Relaxed structures from a DFT study of these cases:
- Ti (P63/mmc)
- pseudomorphic Ti on TiN(111), with a full layer of O in the places of the next N

They can include metastable forms and reference structures, such as a clean host or a free molecule. Learned potentials proposed many of the starting structures, and made any amorphous part.

Whole layers (N3O2Ti5, net moment 1 μB), relaxed in r2SCAN+rVV10 with the first 4 atoms held:
10
Lattice="2.5869 -1.4935 0 0 2.9871 0 0 0 31.2" pbc="T T F"
O 0 0 2
Ti 1.725 0 2.95
N 0.862 1.494 4.17
Ti 0 0 5.389
N 1.725 0 6.622
Ti 0.862 1.494 7.861
N 0 0 9.063
Ti 1.725 0 10.185
O 0.862 1.494 11.578
Ti 1.725 0 12.945

Whole layers (N3O2Ti5, net moment 1.3 μB), relaxed in r2SCAN+rVV10 with the first 4 atoms held:
10
Lattice="2.5869 -1.4935 0 0 2.9871 0 0 0 31.2" pbc="T T F"
O 0 0 2
Ti 1.725 0 2.95
N 0.862 1.494 4.17
Ti 0 0 5.389
N 1.725 0 6.617
Ti 0.862 1.494 7.857
N 0 0 9.058
Ti 1.725 0 10.213
O 0.862 1.494 11.379
Ti 0.862 1.494 13.255

Whole layers (N3O2Ti5, net moment 0.9 μB), relaxed in r2SCAN+rVV10 with the first 4 atoms held:
10
Lattice="2.5869 -1.4935 0 0 2.9871 0 0 0 31.2" pbc="T T F"
O 0 0 2
Ti 1.725 0 2.95
N 0.862 1.494 4.17
Ti 0 0 5.389
N 1.725 0 6.618
Ti 0.862 1.494 7.85
N 0 0 9.069
Ti 1.725 0 10.196
O 0.862 1.494 11.518
Ti 0 0 12.824

Whole layers (N3O2Ti5, net moment 0.7 μB), relaxed in PBEsol with the first 4 atoms held:
10
Lattice="2.5869 -1.4935 0 0 2.9871 0 0 0 31.2" pbc="T T F"
O 0 0 2
Ti 1.725 0 2.95
N 0.862 1.494 4.17
Ti 0 0 5.389
N 1.725 0 6.601
Ti 0.862 1.494 7.81
N 0 0 9.035
Ti 1.725 0 10.168
O 0.862 1.494 11.456
Ti 0 0 12.681

Whole layers (N3O2Ti5, net moment 0.8 μB), relaxed in rev-vdW-DF2 with the first 4 atoms held:
10
Lattice="2.5869 -1.4935 0 0 2.9871 0 0 0 31.2" pbc="T T F"
O 0 0 2
Ti 1.725 0 2.95
N 0.862 1.494 4.17
Ti 0 0 5.389
N 1.725 0 6.621
Ti 0.862 1.494 7.849
N 0 0 9.078
Ti 1.725 0 10.218
O 0.862 1.494 11.533
Ti 0 0 12.816

Whole layers (N3O2Ti5, net moment 0.9 μB), relaxed in RPBE with the first 4 atoms held:
10
Lattice="2.5869 -1.4935 0 0 2.9871 0 0 0 31.2" pbc="T T F"
O 0 0 2
Ti 1.725 0 2.95
N 0.862 1.494 4.17
Ti 0 0 5.389
N 1.725 0 6.652
Ti 0.862 1.494 7.905
N 0 0 9.148
Ti 1.724 0 10.294
O 0.862 1.494 11.668
Ti 0 0 13.012

Whole layers (N3O2Ti6, net moment 1.3 μB), relaxed in r2SCAN+rVV10 with the first 4 atoms held:
11
Lattice="2.5869 -1.4935 0 0 2.9871 0 0 0 31.2" pbc="T T F"
O 0 0 2
Ti 1.725 0 2.95
N 0.862 1.494 4.17
Ti 0 0 5.389
N 1.725 0 6.618
Ti 0.862 1.494 7.858
N 0 0 9.066
Ti 1.724 0 10.191
O 0.862 1.494 11.514
Ti 0 0 12.877
Ti 0.862 1.494 15.096

Whole layers (N3O2Ti6, net moment 1.3 μB), relaxed in r2SCAN+rVV10 with the first 4 atoms held:
11
Lattice="2.5869 -1.4935 0 0 2.9871 0 0 0 31.2" pbc="T T F"
O 0 0 2
Ti 1.725 0 2.95
N 0.862 1.494 4.17
Ti 0 0 5.389
N 1.725 0 6.619
Ti 0.862 1.494 7.856
N 0 0 9.066
Ti 1.724 0 10.187
O 0.862 1.494 11.53
Ti 0 0 12.854
Ti 1.724 0 15.02

Whole layers (N3O2Ti6, net moment 0.8 μB), relaxed in r2SCAN+rVV10 with the first 4 atoms held:
11
Lattice="2.5869 -1.4935 0 0 2.9871 0 0 0 31.2" pbc="T T F"
O 0 0 2
Ti 1.725 0 2.95
N 0.862 1.494 4.17
Ti 0 0 5.389
N 1.725 0 6.617
Ti 0.862 1.494 7.854
N 0 0 9.061
Ti 1.725 0 10.213
O 0.862 1.494 11.386
Ti 0.862 1.494 13.318
Ti 1.725 0 15.483

Whole layers (N3O2Ti6, net moment 1 μB), relaxed in r2SCAN+rVV10 with the first 4 atoms held:
11
Lattice="2.5869 -1.4935 0 0 2.9871 0 0 0 31.2" pbc="T T F"
O 0 0 2
Ti 1.725 0 2.95
N 0.862 1.494 4.17
Ti 0 0 5.389
N 1.725 0 6.617
Ti 0.863 1.493 7.853
N 0 2.986 9.059
Ti 1.725 -0.001 10.216
O 0.863 1.493 11.379
Ti 0.862 1.494 13.304
Ti 0 2.986 15.466

Whole layers (N3O2Ti6, net moment 2.3 μB), relaxed in r2SCAN+rVV10 with the first 4 atoms held:
11
Lattice="2.5869 -1.4935 0 0 2.9871 0 0 0 31.2" pbc="T T F"
O 0 0 2
Ti 1.725 0 2.95
N 0.862 1.494 4.17
Ti 0 0 5.389
N 1.725 0 6.617
Ti 0.863 1.492 7.855
N 0.001 -0.001 9.059
Ti 1.725 0.001 10.214
O 0.863 1.492 11.376
Ti 0.88 1.465 13.296
Ti 2.176 -0.78 15.53

Whole layers (N3O2Ti6, net moment 1.2 μB), relaxed in r2SCAN+rVV10 with the first 4 atoms held:
11
Lattice="2.5869 -1.4935 0 0 2.9871 0 0 0 31.2" pbc="T T F"
O 0 0 2
Ti 1.725 0 2.95
N 0.862 1.494 4.17
Ti 0 0 5.389
N 1.725 0 6.62
Ti 0.862 1.494 7.862
N 0 0 9.066
Ti 1.724 0 10.184
O 0.862 1.494 11.568
Ti 1.724 0 12.988
Ti 0.862 1.494 15.2

Whole layers (N3O2Ti6, net moment 1.2 μB), relaxed in r2SCAN+rVV10 with the first 4 atoms held:
11
Lattice="2.5869 -1.4935 0 0 2.9871 0 0 0 31.2" pbc="T T F"
O 0 0 2
Ti 1.725 0 2.95
N 0.862 1.494 4.17
Ti 0 0 5.389
N 1.725 0 6.621
Ti 0.863 1.493 7.86
N 0 2.986 9.066
Ti 1.725 -0.001 10.182
O 0.863 1.492 11.582
Ti 1.726 -0.003 12.96
Ti 0.002 2.983 15.125

Whole layers (N3O2Ti6, net moment 1 μB), relaxed in PBEsol with the first 4 atoms held:
11
Lattice="2.5869 -1.4935 0 0 2.9871 0 0 0 31.2" pbc="T T F"
O 0 0 2
Ti 1.725 0 2.95
N 0.862 1.494 4.17
Ti 0 0 5.389
N 1.725 0 6.606
Ti 0.862 1.494 7.826
N 0 0 9.031
Ti 1.725 0 10.145
O 0.862 1.493 11.479
Ti 0 0 12.754
Ti 1.725 0 14.908

Whole layers (N3O2Ti6, net moment 0.9 μB), relaxed in rev-vdW-DF2 with the first 4 atoms held:
11
Lattice="2.5869 -1.4935 0 0 2.9871 0 0 0 31.2" pbc="T T F"
O 0 0 2
Ti 1.725 0 2.95
N 0.862 1.494 4.17
Ti 0 0 5.389
N 1.725 0 6.624
Ti 0.862 1.494 7.859
N 0 0 9.074
Ti 1.724 0 10.201
O 0.862 1.494 11.555
Ti 0 0 12.864
Ti 1.725 0 15.028

Whole layers (N3O2Ti6, net moment 1.1 μB), relaxed in RPBE with the first 4 atoms held:
11
Lattice="2.5869 -1.4935 0 0 2.9871 0 0 0 31.2" pbc="T T F"
O 0 0 2
Ti 1.725 0 2.95
N 0.862 1.494 4.17
Ti 0 0 5.389
N 1.724 0 6.653
Ti 0.862 1.494 7.908
N 0 0 9.143
Ti 1.724 0 10.281
O 0.862 1.494 11.686
Ti 2.587 -1.494 13.04
Ti 1.724 0 15.236

Whole layers (N3O2Ti7, net moment 1.2 μB), relaxed in r2SCAN+rVV10 with the first 4 atoms held:
12
Lattice="2.5869 -1.4935 0 0 2.9871 0 0 0 31.2" pbc="T T F"
O 0 0 2
Ti 1.725 0 2.95
N 0.862 1.494 4.17
Ti 0 0 5.389
N 1.725 0 6.618
Ti 0.862 1.494 7.85
N 0 0 9.067
Ti 1.724 0 10.194
O 0.862 1.494 11.521
Ti 0 0 12.822
Ti 1.725 0 15.113
Ti 0 0 17.318

Whole layers (N3O2Ti7, net moment 1.2 μB), relaxed in r2SCAN+rVV10 with the first 4 atoms held:
12
Lattice="2.5869 -1.4935 0 0 2.9871 0 0 0 31.2" pbc="T T F"
O 0 0 2
Ti 1.725 0 2.95
N 0.862 1.494 4.17
Ti 0 0 5.389
N 1.724 0 6.617
Ti 0.862 1.493 7.848
N 2.586 1.493 9.065
Ti 1.723 -0.001 10.194
O 0.861 1.493 11.515
Ti 2.586 1.493 12.817
Ti 1.722 -0.002 15.112
Ti 0.858 1.491 17.334

Whole layers (N3O2Ti7, net moment 2.4 μB), relaxed in r2SCAN+rVV10 with the first 4 atoms held:
12
Lattice="2.5869 -1.4935 0 0 2.9871 0 0 0 31.2" pbc="T T F"
O 0 0 2
Ti 1.725 0 2.95
N 0.862 1.494 4.17
Ti 0 0 5.389
N 1.724 0 6.618
Ti 0.862 1.494 7.852
N 0 0 9.065
Ti 1.724 0.001 10.191
O 0.862 1.495 11.522
Ti 0.001 2.986 12.829
Ti 1.722 0.008 15.065
Ti 0.413 2.275 17.359

Whole layers (N3O2Ti7, net moment 1.1 μB), relaxed in r2SCAN+rVV10 with the first 4 atoms held:
12
Lattice="2.5869 -1.4935 0 0 2.9871 0 0 0 31.2" pbc="T T F"
O 0 0 2
Ti 1.725 0 2.95
N 0.862 1.494 4.17
Ti 0 0 5.389
N 1.725 0 6.619
Ti 0.862 1.494 7.854
N 0 0 9.061
Ti 1.725 0 10.184
O 0.862 1.494 11.566
Ti 1.724 0 12.919
Ti 0 0 15.224
Ti 0.862 1.494 17.435

Whole layers (N3O2Ti7, net moment 1.1 μB), relaxed in r2SCAN+rVV10 with the first 4 atoms held:
12
Lattice="2.5869 -1.4935 0 0 2.9871 0 0 0 31.2" pbc="T T F"
O 0 0 2
Ti 1.725 0 2.95
N 0.862 1.494 4.17
Ti 0 0 5.389
N 1.725 0 6.62
Ti 0.863 1.494 7.855
N 0 0 9.061
Ti 1.725 0 10.184
O 0.863 1.493 11.567
Ti 1.725 0 12.919
Ti 0.001 0 15.223
Ti 1.725 0 17.416

Whole layers (N3O2Ti7, net moment 2.4 μB), relaxed in r2SCAN+rVV10 with the first 4 atoms held:
12
Lattice="2.5869 -1.4935 0 0 2.9871 0 0 0 31.2" pbc="T T F"
O 0 0 2
Ti 1.725 0 2.95
N 0.862 1.494 4.17
Ti 0 0 5.389
N 1.724 0 6.619
Ti 0.862 1.493 7.857
N 0 2.987 9.062
Ti 1.725 0 10.182
O 0.861 1.495 11.571
Ti 1.723 0.003 12.934
Ti 0.004 2.98 15.182
Ti 1.31 0.718 17.468

Whole layers (N3O2Ti7, net moment 1.8 μB), relaxed in r2SCAN+rVV10 with the first 4 atoms held:
12
Lattice="2.5869 -1.4935 0 0 2.9871 0 0 0 31.2" pbc="T T F"
O 0 0 2
Ti 1.725 0 2.95
N 0.862 1.494 4.17
Ti 0 0 5.389
N 1.725 0 6.616
Ti 0.862 1.494 7.85
N 0 0 9.066
Ti 1.725 0 10.201
O 0.862 1.494 11.495
Ti 2.587 1.493 12.83
Ti 0.861 1.492 15.187
Ti 1.724 -0.001 17.408

Whole layers (N3O2Ti7, net moment 1.8 μB), relaxed in r2SCAN+rVV10 with the first 4 atoms held:
12
Lattice="2.5869 -1.4935 0 0 2.9871 0 0 0 31.2" pbc="T T F"
O 0 0 2
Ti 1.725 0 2.95
N 0.862 1.494 4.17
Ti 0 0 5.389
N 1.725 0 6.616
Ti 0.862 1.493 7.852
N 0 0 9.066
Ti 1.725 0 10.201
O 0.862 1.493 11.498
Ti 0 0 12.834
Ti 0.863 1.493 15.193
Ti 0.001 -0.001 17.413

Whole layers (N3O2Ti7, net moment 2.5 μB), relaxed in r2SCAN+rVV10 with the first 4 atoms held:
12
Lattice="2.5869 -1.4935 0 0 2.9871 0 0 0 31.2" pbc="T T F"
O 0 0 2
Ti 1.725 0 2.95
N 0.862 1.494 4.17
Ti 0 0 5.389
N 1.724 0 6.616
Ti 0.863 1.492 7.852
N 0 2.986 9.065
Ti 1.724 0 10.198
O 0.861 1.494 11.501
Ti 0.004 2.977 12.836
Ti 0.864 1.485 15.132
Ti 2.163 -0.764 17.414

Whole layers (N3O2Ti7, net moment 1.2 μB), relaxed in r2SCAN+rVV10 with the first 4 atoms held:
12
Lattice="2.5869 -1.4935 0 0 2.9871 0 0 0 31.2" pbc="T T F"
O 0 0 2
Ti 1.725 0 2.95
N 0.862 1.494 4.17
Ti 0 0 5.389
N 1.725 0 6.618
Ti 0.862 1.494 7.858
N 0 0 9.061
Ti 1.725 0 10.188
O 0.862 1.494 11.554
Ti 1.725 0 12.948
Ti 0.863 1.495 15.303
Ti 1.725 0.001 17.495

Whole layers (N3O2Ti7, net moment 1.4 μB), relaxed in r2SCAN+rVV10 with the first 4 atoms held:
12
Lattice="2.5869 -1.4935 0 0 2.9871 0 0 0 31.2" pbc="T T F"
O 0 0 2
Ti 1.725 0 2.95
N 0.862 1.494 4.17
Ti 0 0 5.389
N 1.725 0 6.617
Ti 0.862 1.494 7.859
N 0 0 9.062
Ti 1.725 0 10.187
O 0.862 1.494 11.554
Ti 1.725 0 12.952
Ti 0.862 1.494 15.305
Ti 0 0 17.515

Whole layers (N3O2Ti7, net moment 2.4 μB), relaxed in r2SCAN+rVV10 with the first 4 atoms held:
12
Lattice="2.5869 -1.4935 0 0 2.9871 0 0 0 31.2" pbc="T T F"
O 0 0 2
Ti 1.725 0 2.95
N 0.862 1.494 4.17
Ti 0 0 5.389
N 1.724 0 6.618
Ti 0.861 1.493 7.86
N 2.585 1.493 9.063
Ti 1.723 0 10.186
O 0.858 1.496 11.559
Ti 1.712 0.012 12.96
Ti 0.833 1.526 15.267
Ti 2.122 -0.711 17.539

Whole layers (N3O2Ti7, net moment 1.4 μB), relaxed in r2SCAN+rVV10 with the first 4 atoms held:
12
Lattice="2.5869 -1.4935 0 0 2.9871 0 0 0 31.2" pbc="T T F"
O 0 0 2
Ti 1.725 0 2.95
N 0.862 1.494 4.17
Ti 0 0 5.389
N 1.725 0 6.616
Ti 0.863 1.494 7.854
N 0 0.001 9.057
Ti 1.725 0.001 10.215
O 0.863 1.494 11.378
Ti 0.864 1.497 13.287
Ti 1.727 0.005 15.653
Ti 0.003 0.005 17.84

Whole layers (N3O2Ti7, net moment 0.5 μB), relaxed in r2SCAN+rVV10 with the first 4 atoms held:
12
Lattice="2.5869 -1.4935 0 0 2.9871 0 0 0 31.2" pbc="T T F"
O 0 0 2
Ti 1.725 0 2.95
N 0.862 1.494 4.17
Ti 0 0 5.389
N 1.725 0 6.616
Ti 0.862 1.493 7.854
N 0 0 9.057
Ti 1.725 0 10.213
O 0.862 1.493 11.376
Ti 0.863 1.492 13.283
Ti 1.725 -0.001 15.651
Ti 0.862 1.493 17.8

Whole layers (N3O2Ti7, net moment 1.1 μB), relaxed in r2SCAN+rVV10 with the first 4 atoms held:
12
Lattice="2.5869 -1.4935 0 0 2.9871 0 0 0 31.2" pbc="T T F"
O 0 0 2
Ti 1.725 0 2.95
N 0.862 1.494 4.17
Ti 0 0 5.389
N 1.725 0 6.616
Ti 0.862 1.494 7.853
N 0 0 9.056
Ti 1.725 0 10.216
O 0.862 1.494 11.374
Ti 0.864 1.493 13.279
Ti 0.001 0 15.643
Ti 1.726 0 17.827

Whole layers (N3O2Ti7, net moment 2.5 μB), relaxed in r2SCAN+rVV10 with the first 4 atoms held:
12
Lattice="2.5869 -1.4935 0 0 2.9871 0 0 0 31.2" pbc="T T F"
O 0 0 2
Ti 1.725 0 2.95
N 0.862 1.494 4.17
Ti 0 0 5.389
N 1.725 0 6.617
Ti 0.862 1.494 7.854
N 0 0 9.057
Ti 1.725 0 10.216
O 0.863 1.493 11.377
Ti 0.862 1.495 13.286
Ti 2.575 -1.472 15.556
Ti 1.267 0.794 17.825

Whole layers (N3O2Ti7, net moment 0.8 μB), relaxed in r2SCAN+rVV10 with the first 4 atoms held:
12
Lattice="2.5869 -1.4935 0 0 2.9871 0 0 0 31.2" pbc="T T F"
O 0 0 2
Ti 1.725 0 2.95
N 0.862 1.494 4.17
Ti 0 0 5.389
N 1.725 0 6.616
Ti 0.862 1.494 7.854
N 0 0 9.056
Ti 1.724 0 10.216
O 0.862 1.494 11.372
Ti 0.862 1.494 13.275
Ti 0 0 15.635
Ti 0.862 1.493 17.787

Whole layers (N3O2Ti7, net moment 2.1 μB), relaxed in r2SCAN+rVV10 with the first 4 atoms held:
12
Lattice="2.5869 -1.4935 0 0 2.9871 0 0 0 31.2" pbc="T T F"
O 0 0 2
Ti 1.725 0 2.95
N 0.862 1.494 4.17
Ti 0 0 5.389
N 1.724 0 6.617
Ti 0.862 1.494 7.855
N 0 0 9.059
Ti 1.724 0 10.214
O 0.863 1.493 11.384
Ti 0.857 1.502 13.298
Ti 1.733 -0.016 15.57
Ti 0.452 2.204 17.838

Whole layers (N3O2Ti7, net moment 2.1 μB), relaxed in r2SCAN+rVV10 with the first 4 atoms held:
12
Lattice="2.5869 -1.4935 0 0 2.9871 0 0 0 31.2" pbc="T T F"
O 0 0 2
Ti 1.725 0 2.95
N 0.862 1.494 4.17
Ti 0 0 5.389
N 1.725 0 6.617
Ti 0.862 1.493 7.854
N 0 0 9.059
Ti 1.725 0 10.214
O 0.863 1.494 11.384
Ti 0.859 1.484 13.297
Ti 1.735 0.015 15.57
Ti 0.454 0.782 17.838

Whole layers (N3O2Ti7, net moment 0.5 μB), relaxed in PBEsol with the first 4 atoms held:
12
Lattice="2.5869 -1.4935 0 0 2.9871 0 0 0 31.2" pbc="T T F"
O 0 0 2
Ti 1.725 0 2.95
N 0.862 1.494 4.17
Ti 0 0 5.389
N 1.725 0 6.603
Ti 0.862 1.494 7.817
N 0 0 9.034
Ti 1.725 0 10.158
O 0.862 1.494 11.471
Ti 0 0 12.717
Ti 1.725 0 15.005
Ti 0 0 17.12

Whole layers (N3O2Ti7, net moment 0.3 μB), relaxed in rev-vdW-DF2 with the first 4 atoms held:
12
Lattice="2.5869 -1.4935 0 0 2.9871 0 0 0 31.2" pbc="T T F"
O 0 0 2
Ti 1.725 0 2.95
N 0.862 1.494 4.17
Ti 0 0 5.389
N 1.725 0 6.621
Ti 0.862 1.494 7.851
N 0 0 9.075
Ti 1.725 0 10.21
O 0.862 1.494 11.544
Ti 0 0 12.833
Ti 1.725 0 15.125
Ti 0 0 17.257

Whole layers (N3O2Ti7, net moment 0.9 μB), relaxed in RPBE with the first 4 atoms held:
12
Lattice="2.5869 -1.4935 0 0 2.9871 0 0 0 31.2" pbc="T T F"
O 0 0 2
Ti 1.725 0 2.95
N 0.862 1.494 4.17
Ti 0 0 5.389
N 1.724 0 6.652
Ti 0.862 1.494 7.905
N 0 0 9.146
Ti 1.724 0 10.291
O 0.862 1.494 11.677
Ti 0 0 13.016
Ti 1.724 0 15.344
Ti 0 0 17.569
